Relaxed structures: Cmcm MgTi2O5(001) on R-3c Al2O3(01-12)

4 cells of MgTi2O5(001) on 3 of Al2O3(01-12), with [1-10] along [01-1-1]; the film is strained by +2.3% and −1.7% in the plane and −0.2% along its normal. The learned potential PET-MAD placed the film on the substrate, for up to three pairs of terminations. DFT then relaxed up to 6 Å on each side of the interface, with the rest of the substrate held and the rest of the film rigid, and the same atoms of each slab alone.

The interface (60 Al, 16 Mg, 170 O and 32 Ti atoms), relaxed in r2SCAN+rVV10:
278
Lattice="0 5.1145 0 -14.2472 0 0 0 0 50.4" pbc="T T F"
O -11.106 1.017 7.172
O -6.357 1.017 7.172
O -1.608 1.017 7.172
O -10.264 3.575 7.173
O -5.515 3.575 7.173
O -0.766 3.575 7.173
Al -9.633 0.123 7.58
Al -4.884 0.123 7.58
Al -0.135 0.123 7.58
Al -11.737 2.68 7.58
Al -6.988 2.68 7.58
Al -2.239 2.68 7.58
O -13.317 1.597 8.086
O -8.568 1.597 8.086
O -3.819 1.597 8.086
O -12.803 4.154 8.086
O -8.053 4.154 8.086
O -3.304 4.154 8.086
Al -11.89 0.474 8.861
Al -7.141 0.474 8.861
Al -2.392 0.474 8.861
Al -14.229 3.032 8.862
Al -9.48 3.032 8.862
Al -4.731 3.032 8.862
O -11.137 2.291 9.311
O -6.388 2.291 9.311
O -1.639 2.291 9.311
O -10.233 4.849 9.312
O -5.484 4.849 9.312
O -0.735 4.849 9.312
O -12.609 0.562 10.587
O -7.86 0.562 10.587
O -3.111 0.562 10.587
O -13.511 3.118 10.588
O -8.762 3.118 10.588
O -4.013 3.118 10.588
Al -11.872 2.348 10.973
Al -7.122 2.348 10.973
Al -2.373 2.348 10.973
Al -9.499 4.905 10.974
Al -4.75 4.905 10.974
Al -0.001 4.905 10.974
O -10.418 1.233 11.681
O -5.669 1.233 11.681
O -0.92 1.233 11.681
O -10.953 3.791 11.681
O -6.203 3.791 11.681
O -1.454 3.791 11.681
Al -11.873 0.119 12.389
Al -7.124 0.119 12.389
Al -2.374 0.119 12.389
Al -9.498 2.676 12.389
Al -4.749 2.676 12.389
Al 0 2.676 12.389
O -12.6 1.909 12.745
O -7.851 1.909 12.745
O -3.102 1.909 12.745
O -13.52 4.466 12.745
O -8.771 4.466 12.745
O -4.022 4.466 12.745
O -11.145 0.206 14.09
O -6.396 0.206 14.09
O -1.647 0.206 14.09
O -10.225 2.763 14.09
O -5.476 2.763 14.09
O -0.727 2.763 14.09
Al -11.873 1.996 14.445
Al -7.124 1.996 14.445
Al -2.374 1.996 14.445
Al -9.498 4.553 14.445
Al -4.749 4.553 14.445
Al 0 4.553 14.445
O -13.327 0.881 15.153
O -8.578 0.881 15.153
O -3.829 0.881 15.153
O -12.793 3.438 15.153
O -8.044 3.438 15.153
O -3.295 3.438 15.153
Al -9.498 2.323 15.861
Al -4.749 2.323 15.861
Al 0 2.323 15.861
Al -11.873 4.881 15.861
Al -7.124 4.881 15.861
Al -2.374 4.881 15.861
O -11.145 1.556 16.216
O -6.396 1.556 16.216
O -1.647 1.556 16.216
O -10.225 4.114 16.216
O -5.476 4.114 16.216
O -0.727 4.114 16.216
O -13.52 2.411 17.562
O -8.771 2.411 17.562
O -4.022 2.411 17.562
O -12.6 4.968 17.562
O -7.851 4.968 17.562
O -3.102 4.968 17.562
Al -11.873 1.643 17.917
Al -7.124 1.643 17.917
Al -2.374 1.643 17.917
Al -9.498 4.201 17.917
Al -4.749 4.201 17.917
Al 0 4.201 17.917
O -10.432 0.527 18.613
O -5.662 0.532 18.608
O -0.916 0.526 18.627
O -10.964 3.091 18.6
O -6.204 3.088 18.615
O -1.448 3.075 18.629
Al -9.492 1.965 19.287
Al -4.75 1.971 19.329
Al -7.121 4.534 19.327
Al -2.381 4.511 19.314
Al -0.005 1.968 19.366
Al -11.87 4.528 19.353
O -7.853 1.204 19.694
O -3.095 1.192 19.697
O -13.504 3.745 19.747
O -8.775 3.775 19.671
O -4.022 3.754 19.712
O -12.632 1.192 19.762
O -10.265 2.059 20.911
O -5.443 2.018 21.007
O -11.175 4.59 21.036
O -6.424 4.612 21.004
O -1.601 4.568 20.976
O -0.71 2.04 21.093
Al -7.055 1.251 21.414
Al -2.376 1.282 21.371
Al -4.861 3.806 21.433
Al -9.487 3.861 21.351
Al -11.909 1.322 21.482
Al -14.178 3.806 21.474
O -8.042 2.677 22.077
O -3.305 2.69 22.144
O -8.555 0.141 22.166
O -3.869 0.094 22.162
O -12.829 2.746 22.346
O -13.352 0.139 22.398
Al -9.533 1.629 22.52
Al -2.342 4.145 22.586
Al -4.731 1.627 22.869
Al -11.67 4.293 22.944
O -11.007 0.869 23.047
Al -0.15 1.63 23.023
O -10.165 3.313 23.03
Al -7.149 4.192 22.968
O -1.777 0.736 23.054
O -5.594 3.304 23.123
O -6.368 0.808 23.181
O -0.841 3.381 23.274
O -7.824 3.607 24.648
Mg -13.817 4.366 24.611
O -4.217 1.832 24.709
Mg -6.376 2.126 24.732
O -0.217 1.109 24.831
O -11.788 4.35 24.847
Mg -2.485 0.897 24.855
Mg -9.905 3.371 24.902
O -3.133 4.417 25.855
O -6.991 0.777 26.035
O -10.418 1.842 25.989
O -14.119 3.369 26.199
Ti -3.96 2.888 26.367
Ti -11.205 0.284 26.476
O -5.889 3.156 26.475
Ti -7.548 4.239 26.489
O -2.296 1.788 26.595
O -9.518 4.339 26.568
Ti -0.322 1.669 26.665
O -12.984 0.632 26.914
O -4.575 1.282 27.717
Ti -2.957 0.191 27.833
Ti -6.517 1.487 27.829
O -8.113 2.607 27.784
O -11.704 3.767 27.837
O -1.025 0.043 27.885
Ti -10.087 2.682 27.858
Ti -13.633 4.054 27.946
O -3.653 3.696 28.195
O -10.671 1.071 28.301
O -7.146 4.992 28.298
O -0.051 2.457 28.437
Mg -4.182 2.384 29.626
O -2.721 0.939 29.651
Mg -0.646 1.067 29.707
O -6.227 2.236 29.657
O -9.791 3.476 29.667
Mg -7.737 3.638 29.653
O -13.343 4.828 29.731
Mg -11.281 4.894 29.674
O -10.731 1.126 31.033
O -0.045 2.405 31.033
O -3.607 3.684 31.033
O -7.169 4.962 31.033
O -1.01 0.015 31.542
Ti -2.97 0.193 31.502
O -4.572 1.293 31.542
Ti -6.532 1.472 31.502
O -8.134 2.572 31.542
Ti -10.094 2.751 31.502
O -11.695 3.85 31.542
Ti -13.655 4.029 31.502
Ti -11.068 0.351 32.829
O -13.03 0.533 32.79
Ti -0.383 1.629 32.829
O -2.345 1.811 32.79
Ti -3.944 2.908 32.829
O -5.907 3.09 32.79
Ti -7.506 4.187 32.829
O -9.468 4.369 32.79
O -6.871 0.698 33.297
O -10.432 1.977 33.297
O -13.994 3.255 33.297
O -3.309 4.534 33.297
Mg -2.732 0.754 34.653
O -0.681 0.868 34.654
Mg -6.294 2.033 34.653
O -4.243 2.146 34.654
Mg -9.856 3.312 34.653
O -7.804 3.425 34.654
Mg -13.417 4.59 34.653
O -11.366 4.704 34.654
O -6.871 0.699 36.009
O -10.433 1.977 36.009
O -13.994 3.256 36.009
O -3.309 4.535 36.009
Ti -11.068 0.352 36.478
O -13.03 0.534 36.519
Ti -0.382 1.63 36.478
O -2.344 1.812 36.519
Ti -3.944 2.909 36.478
O -5.906 3.091 36.519
Ti -7.506 4.188 36.478
O -9.468 4.37 36.519
O -1.011 0.014 37.765
Ti -2.97 0.194 37.805
O -4.573 1.293 37.765
Ti -6.532 1.473 37.805
O -8.134 2.571 37.765
Ti -10.094 2.752 37.805
O -11.696 3.85 37.765
Ti -13.655 4.03 37.805
O -10.73 1.127 38.274
O -0.044 2.405 38.274
O -3.606 3.684 38.274
O -7.168 4.962 38.274
O -2.683 0.954 39.644
Mg -0.638 1.052 39.592
O -6.245 2.233 39.644
Mg -4.199 2.33 39.592
O -9.806 3.511 39.644
Mg -7.761 3.609 39.592
O -13.368 4.79 39.644
Mg -11.323 4.888 39.592
O -10.761 1.169 40.942
O -0.076 2.448 40.942
O -3.638 3.726 40.942
O -7.2 5.005 40.942
O -1.016 0.024 41.495
O -4.578 1.303 41.495
O -8.139 2.582 41.495
O -11.701 3.86 41.495
Ti -2.934 0.272 41.571
Ti -6.495 1.551 41.571
Ti -10.057 2.83 41.571
Ti -13.619 4.108 41.571
Ti -11.068 0.439 42.573
Ti -0.383 1.718 42.573
Ti -3.945 2.997 42.573
Ti -7.506 4.275 42.573
O -13.029 0.582 42.722
O -2.344 1.86 42.722
O -5.906 3.139 42.722
O -9.467 4.417 42.722
O -6.879 0.678 43.232
O -10.441 1.957 43.232
O -14.003 3.236 43.232
O -3.317 4.514 43.232

The strained slab of Cmcm MgTi2O5(001) alone (16 Mg, 80 O and 32 Ti atoms), relaxed in r2SCAN+rVV10:
128
Lattice="0 5.1145 0 -14.2472 0 0 0 0 32" pbc="T T F"
O -0.716 0.777 6.787
O -4.278 2.055 6.787
O -7.84 3.334 6.787
O -11.402 4.612 6.787
Mg -2.692 0.87 6.894
Mg -6.254 2.149 6.894
Mg -9.816 3.427 6.894
Mg -13.378 4.706 6.894
O -6.852 0.68 7.987
O -10.414 1.959 7.987
O -13.976 3.238 7.988
O -3.29 4.516 7.987
Ti -11.088 0.348 8.476
Ti -0.403 1.626 8.476
Ti -3.965 2.905 8.476
Ti -7.527 4.183 8.476
O -13.022 0.569 8.619
O -2.337 1.847 8.619
O -5.898 3.126 8.619
O -9.46 4.405 8.619
O -1.013 0.004 9.801
O -4.575 1.282 9.801
O -8.136 2.561 9.801
O -11.699 3.84 9.801
Ti -2.969 0.185 9.866
Ti -6.531 1.463 9.866
Ti -10.093 2.742 9.866
Ti -13.655 4.02 9.866
O -10.749 1.152 10.307
O -0.063 2.431 10.308
O -3.625 3.709 10.307
O -7.187 4.988 10.307
O -2.676 0.951 11.668
Mg -0.62 1.076 11.654
O -6.238 2.23 11.668
Mg -4.182 2.355 11.654
O -9.8 3.509 11.668
Mg -7.744 3.633 11.654
O -13.361 4.787 11.668
Mg -11.306 4.912 11.654
O -10.728 1.124 13.024
O -0.043 2.403 13.024
O -3.605 3.681 13.024
O -7.167 4.96 13.024
O -1.008 0.012 13.534
Ti -2.968 0.191 13.493
O -4.57 1.291 13.534
Ti -6.529 1.47 13.493
O -8.131 2.57 13.534
Ti -10.091 2.749 13.493
O -11.693 3.848 13.534
Ti -13.653 4.027 13.493
Ti -11.066 0.348 14.82
O -13.028 0.531 14.781
Ti -0.38 1.627 14.82
O -2.343 1.809 14.781
Ti -3.942 2.906 14.82
O -5.904 3.088 14.781
Ti -7.504 4.184 14.82
O -9.466 4.366 14.781
O -6.868 0.696 15.288
O -10.43 1.974 15.288
O -13.992 3.253 15.288
O -3.307 4.532 15.288
Mg -2.73 0.752 16.644
O -0.679 0.866 16.645
Mg -6.292 2.031 16.644
O -4.24 2.144 16.645
Mg -9.854 3.309 16.644
O -7.802 3.423 16.645
Mg -13.415 4.588 16.644
O -11.364 4.702 16.645
O -6.869 0.697 18
O -10.43 1.975 18
O -13.992 3.254 18
O -3.307 4.532 18
Ti -11.065 0.349 18.469
O -13.028 0.531 18.509
Ti -0.38 1.628 18.469
O -2.342 1.81 18.509
Ti -3.942 2.907 18.469
O -5.904 3.089 18.509
Ti -7.504 4.185 18.469
O -9.466 4.367 18.509
O -1.009 0.012 19.756
Ti -2.968 0.192 19.796
O -4.57 1.29 19.756
Ti -6.53 1.471 19.796
O -8.132 2.569 19.756
Ti -10.091 2.749 19.796
O -11.694 3.848 19.756
Ti -13.653 4.028 19.796
O -10.728 1.124 20.265
O -0.042 2.403 20.265
O -3.604 3.681 20.265
O -7.166 4.96 20.265
O -2.681 0.952 21.635
Mg -0.635 1.049 21.583
O -6.242 2.23 21.635
Mg -4.197 2.328 21.583
O -9.804 3.509 21.635
Mg -7.759 3.607 21.583
O -13.366 4.788 21.635
Mg -11.321 4.885 21.583
O -10.759 1.167 22.933
O -0.074 2.446 22.933
O -3.636 3.724 22.933
O -7.197 5.003 22.933
O -1.014 0.022 23.486
O -4.576 1.301 23.486
O -8.137 2.579 23.486
O -11.699 3.858 23.486
Ti -2.931 0.27 23.562
Ti -6.493 1.549 23.562
Ti -10.055 2.827 23.562
Ti -13.617 4.106 23.562
Ti -11.066 0.437 24.564
Ti -0.381 1.716 24.564
Ti -3.942 2.994 24.564
Ti -7.504 4.273 24.564
O -13.027 0.579 24.713
O -2.342 1.858 24.713
O -5.904 3.137 24.713
O -9.465 4.415 24.713
O -6.877 0.676 25.223
O -10.439 1.955 25.223
O -14.001 3.233 25.223
O -3.315 4.512 25.223

The interface (60 Al, 16 Mg, 170 O and 32 Ti atoms), relaxed in r2SCAN+rVV10:
278
Lattice="0 5.1145 0 -14.2472 0 0 0 0 50.4" pbc="T T F"
O -11.106 1.017 7.287
O -6.357 1.017 7.287
O -1.608 1.017 7.287
O -10.264 3.575 7.289
O -5.515 3.575 7.289
O -0.766 3.575 7.289
Al -9.633 0.123 7.696
Al -4.884 0.123 7.696
Al -0.135 0.123 7.696
Al -11.737 2.68 7.696
Al -6.988 2.68 7.696
Al -2.239 2.68 7.696
O -13.317 1.597 8.202
O -8.568 1.597 8.202
O -3.819 1.597 8.202
O -12.803 4.154 8.202
O -8.053 4.154 8.202
O -3.304 4.154 8.202
Al -11.89 0.474 8.977
Al -7.141 0.474 8.977
Al -2.392 0.474 8.977
Al -14.229 3.032 8.978
Al -9.48 3.032 8.978
Al -4.731 3.032 8.978
O -11.137 2.291 9.426
O -6.388 2.291 9.426
O -1.639 2.291 9.426
O -10.233 4.849 9.427
O -5.484 4.849 9.427
O -0.735 4.849 9.427
O -12.609 0.562 10.703
O -7.86 0.562 10.703
O -3.111 0.562 10.703
O -13.511 3.118 10.704
O -8.762 3.118 10.704
O -4.013 3.118 10.704
Al -11.872 2.348 11.089
Al -7.122 2.348 11.089
Al -2.373 2.348 11.089
Al -9.499 4.905 11.09
Al -4.75 4.905 11.09
Al -0.001 4.905 11.09
O -10.418 1.233 11.797
O -5.669 1.233 11.797
O -0.92 1.233 11.797
O -10.953 3.791 11.797
O -6.203 3.791 11.797
O -1.454 3.791 11.797
Al -11.873 0.119 12.505
Al -7.124 0.119 12.505
Al -2.374 0.119 12.505
Al -9.498 2.676 12.505
Al -4.749 2.676 12.505
Al 0 2.676 12.505
O -12.6 1.909 12.86
O -7.851 1.909 12.86
O -3.102 1.909 12.86
O -13.52 4.466 12.86
O -8.771 4.466 12.86
O -4.022 4.466 12.86
O -11.145 0.206 14.205
O -6.396 0.206 14.205
O -1.647 0.206 14.205
O -10.225 2.763 14.205
O -5.476 2.763 14.205
O -0.727 2.763 14.205
Al -11.873 1.996 14.561
Al -7.124 1.996 14.561
Al -2.374 1.996 14.561
Al -9.498 4.553 14.561
Al -4.749 4.553 14.561
Al 0 4.553 14.561
O -13.327 0.881 15.269
O -8.578 0.881 15.269
O -3.829 0.881 15.269
O -12.793 3.438 15.269
O -8.044 3.438 15.269
O -3.295 3.438 15.269
Al -9.498 2.323 15.977
Al -4.749 2.323 15.977
Al 0 2.323 15.977
Al -11.873 4.881 15.977
Al -7.124 4.881 15.977
Al -2.374 4.881 15.977
O -11.145 1.556 16.332
O -6.396 1.556 16.332
O -1.647 1.556 16.332
O -10.225 4.114 16.332
O -5.476 4.114 16.332
O -0.727 4.114 16.332
O -13.52 2.411 17.677
O -8.771 2.411 17.677
O -4.022 2.411 17.677
O -12.6 4.968 17.677
O -7.851 4.968 17.677
O -3.102 4.968 17.677
Al -11.873 1.643 18.033
Al -7.124 1.643 18.033
Al -2.374 1.643 18.033
Al -9.498 4.201 18.033
Al -4.749 4.201 18.033
Al 0 4.201 18.033
O -5.677 0.521 18.739
O -0.92 0.534 18.729
O -6.205 3.075 18.726
O -1.457 3.094 18.726
O -10.416 0.527 18.753
O -10.952 3.082 18.753
Al -14.242 1.979 19.436
Al -4.753 1.962 19.431
Al -2.37 4.537 19.443
Al -9.513 1.976 19.482
Al -11.878 4.525 19.452
Al -7.117 4.506 19.465
O -12.597 1.201 19.801
O -7.869 1.191 19.84
O -3.11 1.212 19.81
O -13.524 3.774 19.81
O -8.777 3.752 19.839
O -4.005 3.756 19.801
O -5.464 2.041 21.118
O -0.719 2.076 21.095
O -6.377 4.499 21.125
O -1.673 4.65 21.136
O -10.243 2.047 21.208
O -11.15 4.612 21.166
Al -11.897 1.253 21.505
Al -7.181 1.318 21.531
Al -2.344 1.327 21.495
Al -4.697 3.796 21.494
Al -0.062 3.869 21.516
Al -9.484 3.866 21.567
O -13.34 0.17 22.229
O -12.792 2.701 22.203
O -3.809 0.13 22.29
O -3.301 2.706 22.29
O -8.052 2.776 22.308
O -8.65 0.192 22.35
Al -4.853 1.498 22.839
Al -14.204 1.725 22.917
Al -11.886 4.113 22.889
Al -9.589 1.669 23.019
Al -7.009 4.214 22.957
Al -2.326 4.239 23.003
O -6.437 0.782 23.057
O -1.55 0.924 23.207
O -0.787 3.373 23.232
O -10.233 3.453 23.316
O -11.272 0.83 23.386
O -5.4 3.267 23.366
O -12.631 3.89 24.587
O -13.835 1.451 24.803
O -9.091 1.909 24.762
O -2.685 4.846 24.765
O -5.176 1.11 24.914
O -7.186 4.004 24.866
Ti -1.711 1.386 25.099
Ti -9.023 3.738 25.136
Ti -12.18 0.463 25.152
Ti -5.167 2.856 25.246
O -3.203 2.502 25.304
O -10.389 4.979 25.612
O -0.971 3.003 26.335
Ti -13.276 3.052 26.307
O -11.682 1.915 26.402
Ti -6.196 0.427 26.467
Ti -2.586 4.07 26.464
O -4.632 4.278 26.522
O -8.061 0.453 26.65
Ti -9.652 1.388 26.569
O -1.73 0.556 26.83
O -5.949 2.14 26.934
O -9.091 3.13 26.892
O -12.879 4.696 26.858
O -13.546 2.221 28.237
O -10.062 0.75 28.343
Mg -12.135 0.76 28.288
Mg -1.316 1.954 28.252
Mg -4.972 3.287 28.314
O -2.884 3.331 28.286
Mg -8.463 4.473 28.301
O -6.401 4.721 28.311
O -1.953 0.651 29.639
O -5.515 1.929 29.639
O -9.077 3.208 29.639
O -12.639 4.487 29.639
Ti -6.15 0.303 30.108
O -8.112 0.485 30.149
Ti -9.712 1.582 30.108
O -11.674 1.764 30.149
Ti -13.274 2.861 30.108
O -0.988 3.043 30.149
Ti -2.588 4.139 30.108
O -4.55 4.321 30.149
Ti -12.3 0.146 31.435
O -13.902 1.245 31.395
Ti -1.614 1.425 31.435
O -3.217 2.523 31.395
Ti -5.176 2.704 31.435
O -6.778 3.802 31.395
Ti -8.738 3.982 31.435
O -10.34 5.08 31.395
O -5.812 1.078 31.904
O -9.374 2.357 31.904
O -12.936 3.636 31.904
O -2.25 4.914 31.904
O -12.005 0.907 33.26
Mg -9.952 1.022 33.259
O -1.32 2.186 33.26
Mg -13.514 2.3 33.259
O -4.882 3.465 33.26
Mg -2.829 3.579 33.259
O -8.444 4.743 33.26
Mg -6.39 4.857 33.259
O -5.813 1.078 34.616
O -9.375 2.357 34.616
O -12.937 3.636 34.616
O -2.251 4.914 34.616
Ti -12.299 0.145 35.085
O -13.901 1.245 35.125
Ti -1.614 1.424 35.085
O -3.216 2.524 35.125
Ti -5.176 2.703 35.085
O -6.778 3.802 35.125
Ti -8.738 3.981 35.085
O -10.339 5.081 35.125
Ti -6.15 0.303 36.412
O -8.113 0.485 36.373
Ti -9.712 1.581 36.412
O -11.674 1.763 36.373
Ti -13.274 2.86 36.412
O -0.989 3.042 36.373
Ti -2.588 4.138 36.412
O -4.551 4.321 36.373
O -1.953 0.65 36.88
O -5.515 1.929 36.88
O -9.076 3.207 36.88
O -12.638 4.486 36.88
Mg -12.062 0.706 38.236
O -10.01 0.82 38.237
Mg -1.376 1.985 38.236
O -13.572 2.098 38.237
Mg -4.938 3.264 38.236
O -2.887 3.377 38.237
Mg -8.5 4.542 38.236
O -6.449 4.656 38.237
O -1.935 0.639 39.589
O -5.497 1.917 39.589
O -9.059 3.196 39.589
O -12.621 4.475 39.589
Ti -6.143 0.333 40.038
Ti -9.704 1.612 40.038
Ti -13.266 2.89 40.038
Ti -2.581 4.169 40.038
O -8.106 0.512 40.1
O -11.668 1.791 40.1
O -0.983 3.069 40.1
O -4.545 4.348 40.1
O -13.91 1.217 41.281
O -3.225 2.496 41.281
O -6.786 3.774 41.281
O -10.348 5.053 41.281
Ti -12.279 0.168 41.43
Ti -1.594 1.446 41.43
Ti -5.156 2.725 41.43
Ti -8.718 4.004 41.43
O -5.828 1.108 41.912
O -9.389 2.387 41.912
O -12.951 3.666 41.912
O -2.266 4.944 41.912
Mg -9.99 0.919 43.002
Mg -13.551 2.198 43.002
Mg -2.866 3.476 43.002
Mg -6.428 4.755 43.002
O -11.964 1.015 43.122
O -1.278 2.294 43.122
O -4.84 3.572 43.122
O -8.402 4.851 43.122

The strained slab of Cmcm MgTi2O5(001) alone (16 Mg, 80 O and 32 Ti atoms), relaxed in r2SCAN+rVV10:
128
Lattice="0 5.1145 0 -14.2472 0 0 0 0 32" pbc="T T F"
O -5.834 1.097 6.788
O -9.396 2.375 6.787
O -12.957 3.654 6.787
O -2.272 4.932 6.788
O -13.93 1.186 7.317
O -3.245 2.465 7.317
O -6.807 3.743 7.317
O -10.369 5.022 7.318
Ti -12.332 0.05 7.451
Ti -1.647 1.329 7.45
Ti -5.208 2.607 7.451
Ti -8.77 3.886 7.451
Ti -6.213 0.223 8.445
Ti -9.775 1.501 8.446
Ti -13.337 2.78 8.446
Ti -2.651 4.059 8.446
O -8.13 0.479 8.531
O -11.692 1.758 8.531
O -1.006 3.037 8.531
O -4.568 4.315 8.531
O -1.95 0.604 9.079
O -5.511 1.882 9.079
O -9.073 3.16 9.08
O -12.635 4.44 9.08
Mg -12.07 0.733 10.421
O -10.025 0.826 10.375
Mg -1.384 2.011 10.421
O -13.587 2.104 10.375
Mg -4.946 3.29 10.421
O -2.902 3.383 10.375
Mg -8.508 4.569 10.421
O -6.463 4.662 10.375
O -1.975 0.652 11.739
O -5.537 1.93 11.739
O -9.099 3.209 11.739
O -12.66 4.488 11.739
Ti -6.172 0.304 12.207
O -8.134 0.486 12.248
Ti -9.734 1.583 12.207
O -11.696 1.765 12.248
Ti -13.295 2.862 12.207
O -1.01 3.044 12.248
Ti -2.61 4.14 12.207
O -4.572 4.322 12.248
Ti -12.321 0.147 13.534
O -13.924 1.246 13.494
Ti -1.636 1.426 13.534
O -3.239 2.524 13.494
Ti -5.198 2.705 13.534
O -6.8 3.803 13.494
Ti -8.76 3.983 13.534
O -10.362 5.082 13.494
O -5.834 1.079 14.003
O -9.396 2.358 14.003
O -12.958 3.637 14.003
O -2.272 4.915 14.003
O -12.027 0.908 15.359
Mg -9.974 1.023 15.358
O -1.342 2.187 15.359
Mg -13.536 2.301 15.358
O -4.904 3.466 15.359
Mg -2.851 3.58 15.358
O -8.466 4.744 15.359
Mg -6.412 4.858 15.358
O -5.835 1.079 16.715
O -9.397 2.358 16.715
O -12.958 3.637 16.715
O -2.273 4.915 16.715
Ti -12.321 0.146 17.184
O -13.923 1.246 17.224
Ti -1.636 1.425 17.184
O -3.238 2.525 17.224
Ti -5.198 2.704 17.184
O -6.8 3.803 17.224
Ti -8.76 3.982 17.184
O -10.361 5.082 17.224
Ti -6.172 0.304 18.511
O -8.134 0.486 18.472
Ti -9.734 1.582 18.511
O -11.696 1.764 18.472
Ti -13.296 2.861 18.511
O -1.011 3.043 18.472
Ti -2.61 4.139 18.511
O -4.573 4.322 18.472
O -1.975 0.651 18.979
O -5.537 1.929 18.979
O -9.098 3.208 18.979
O -12.66 4.487 18.979
Mg -12.084 0.707 20.335
O -10.032 0.821 20.336
Mg -1.398 1.986 20.335
O -13.594 2.099 20.336
Mg -4.96 3.265 20.335
O -2.909 3.378 20.336
Mg -8.522 4.543 20.335
O -6.47 4.657 20.336
O -1.957 0.64 21.688
O -5.519 1.918 21.688
O -9.081 3.197 21.688
O -12.642 4.476 21.688
Ti -6.165 0.334 22.137
Ti -9.726 1.613 22.137
Ti -13.288 2.892 22.137
Ti -2.603 4.17 22.137
O -8.128 0.513 22.199
O -11.69 1.792 22.199
O -1.005 3.07 22.199
O -4.566 4.349 22.199
O -13.932 1.218 23.38
O -3.247 2.497 23.38
O -6.808 3.775 23.38
O -10.37 5.054 23.38
Ti -12.301 0.169 23.529
Ti -1.616 1.447 23.529
Ti -5.178 2.726 23.529
Ti -8.739 4.005 23.529
O -5.849 1.109 24.011
O -9.411 2.388 24.011
O -12.973 3.667 24.011
O -2.288 4.945 24.011
Mg -10.011 0.92 25.101
Mg -13.573 2.199 25.101
Mg -2.888 3.477 25.101
Mg -6.45 4.756 25.101
O -11.985 1.016 25.221
O -1.3 2.295 25.221
O -4.862 3.573 25.221
O -8.424 4.852 25.221
